Relaxed crystal structures

Ba4InO (Cmcm), relaxed in vdW-DF3-opt2:
{"group": "Cmcm", "cell": {"a": 5.534, "b": 20.277, "c": 7.718}, "sites": [["Ba", "4a", 0, 0, 0], ["Ba", "4c", 0, 0.4147, 0.25], ["Ba", "8f", 0, 0.1828, 0.0025], ["In", "4c", 0, 0.6032, 0.25], ["O", "4c", 0, 0.9058, 0.25]]}

LiBaInS3 (Cmcm), relaxed in vdW-DF3-opt2:
{"group": "Cmcm", "cell": {"a": 4.02, "b": 13.29, "c": 9.895}, "sites": [["In", "4a", 0, 0, 0], ["Ba", "4c", 0, 0.7492, 0.25], ["Li", "4c", 0, 0.4734, 0.25], ["S", "4c", 0, 0.0683, 0.25], ["S", "8f", 0, 0.3693, 0.0512]]}

KMgInS3 (Cmcm), relaxed in vdW-DF3-opt2:
{"group": "Cmcm", "cell": {"a": 3.904, "b": 14.273, "c": 10.624}, "sites": [["Mg", "4a", 0, 0, 0], ["K", "4c", 0, 0.7501, 0.25], ["In", "4c", 0, 0.4673, 0.25], ["S", "4c", 0, 0.0765, 0.25], ["S", "8f", 0, 0.3814, 0.054]]}

LiCuInI3 (Cmcm), relaxed in vdW-DF3-opt2:
{"group": "Cmcm", "cell": {"a": 4.308, "b": 14.674, "c": 11.293}, "sites": [["Li", "4a", 0, 0, 0], ["In", "4c", 0, 0.7592, 0.25], ["Cu", "4c", 0, 0.457, 0.25], ["I", "4c", 0, 0.0645, 0.25], ["I", "8f", 0, 0.3653, 0.053]]}

Li2InI3 (Cmcm), relaxed in vdW-DF3-opt2:
{"group": "Cmcm", "cell": {"a": 4.466, "b": 14.907, "c": 11.172}, "sites": [["Li", "4a", 0, 0, 0], ["In", "4c", 0, 0.7557, 0.25], ["Li", "4c", 0, 0.4684, 0.25], ["I", "4c", 0, 0.0709, 0.25], ["I", "8f", 0, 0.3654, 0.0532]]}

CsCdInS3 (Cmcm), relaxed in vdW-DF3-opt2:
{"group": "Cmcm", "cell": {"a": 3.976, "b": 15.171, "c": 10.813}, "sites": [["In", "4a", 0, 0, 0], ["Cs", "4c", 0, 0.7381, 0.25], ["Cd", "4c", 0, 0.4528, 0.25], ["S", "4c", 0, 0.0555, 0.25], ["S", "8f", 0, 0.3844, 0.0393]]}

CsCaInS3 (Cmcm), relaxed in optB88-vdW:
{"group": "Cmcm", "cell": {"a": 4.166, "b": 15.522, "c": 11.028}, "sites": [["Ca", "4a", 0, 0, 0], ["Cs", "4c", 0, 0.7377, 0.25], ["In", "4c", 0, 0.4556, 0.25], ["S", "4c", 0, 0.0547, 0.25], ["S", "8f", 0, 0.38, 0.0572]]}

CsSrInS3 (Cmcm), relaxed in vdW-DF3-opt2:
{"group": "Cmcm", "cell": {"a": 4.255, "b": 15.351, "c": 11.537}, "sites": [["Sr", "4a", 0, 0, 0], ["Cs", "4c", 0, 0.7369, 0.25], ["In", "4c", 0, 0.454, 0.25], ["S", "4c", 0, 0.0534, 0.25], ["S", "8f", 0, 0.3743, 0.0688]]}

CsCaInS3 (Cmcm), relaxed in vdW-DF3-opt2:
{"group": "Cmcm", "cell": {"a": 4.14, "b": 15.424, "c": 10.953}, "sites": [["Ca", "4a", 0, 0, 0], ["Cs", "4c", 0, 0.7381, 0.25], ["In", "4c", 0, 0.4559, 0.25], ["S", "4c", 0, 0.0552, 0.25], ["S", "8f", 0, 0.3796, 0.0571]]}

CsMgInS3 (Cmcm), relaxed in vdW-DF3-opt2:
{"group": "Cmcm", "cell": {"a": 3.956, "b": 15.49, "c": 10.552}, "sites": [["Mg", "4a", 0, 0, 0], ["Cs", "4c", 0, 0.7417, 0.25], ["In", "4c", 0, 0.4594, 0.25], ["S", "4c", 0, 0.0591, 0.25], ["S", "8f", 0, 0.3885, 0.046]]}

BaCuInS3 (Cmcm), relaxed in vdW-DF3-opt2:
{"group": "Cmcm", "cell": {"a": 3.963, "b": 12.976, "c": 10.187}, "sites": [["In", "4a", 0, 0, 0], ["Ba", "4c", 0, 0.7457, 0.25], ["Cu", "4c", 0, 0.4608, 0.25], ["S", "4c", 0, 0.0613, 0.25], ["S", "8f", 0, 0.3675, 0.0522]]}

CsCaInS3 (C2/c), relaxed in vdW-DF3-opt2:
{"group": "C2/c", "cell": {"a": 11.495, "b": 11.495, "c": 22.889, "beta": 97.21}, "sites": [["Cs", "8f", 0.081, 0.1878, 0.0751], ["Cs", "8f", 0.1684, 0.4372, 0.4248], ["Ca", "4e", 0, 0.0611, 0.25], ["Ca", "4e", 0, 0.5642, 0.25], ["Ca", "8f", 0.2483, 0.1874, 0.7499], ["In", "8f", 0.034, 0.1875, 0.8855], ["In", "8f", 0.2161, 0.4376, 0.615], ["S", "8f", 0.0751, 0.3128, 0.55], ["S", "8f", 0.1016, 0.4332, 0.1737], ["S", "8f", 0.1101, 0.0578, 0.6726], ["S", "8f", 0.14, 0.1917, 0.3263], ["S", "8f", 0.1491, 0.3171, 0.8273], ["S", "8f", 0.1754, 0.0624, 0.9501]]}

CaS (F-43m), relaxed in vdW-DF3-opt2:
{"group": "F-43m", "cell": {"a": 6.243}, "sites": [["Ca", "4a", 0, 0, 0], ["S", "4c", 0.25, 0.25, 0.25]]}

CsCaInS3 (Pnma), relaxed in vdW-DF3-opt2:
{"group": "Pnma", "cell": {"a": 13.137, "b": 4.074, "c": 12.728}, "sites": [["Cs", "4c", 0.1842, 0.75, 0.5563], ["Ca", "4c", 0.9543, 0.25, 0.1342], ["In", "4c", 0.1495, 0.75, 0.2668], ["S", "4c", 0.063, 0.25, 0.343], ["S", "4c", 0.8328, 0.75, 0.2123], ["S", "4c", 0.0954, 0.75, 0.0808]]}
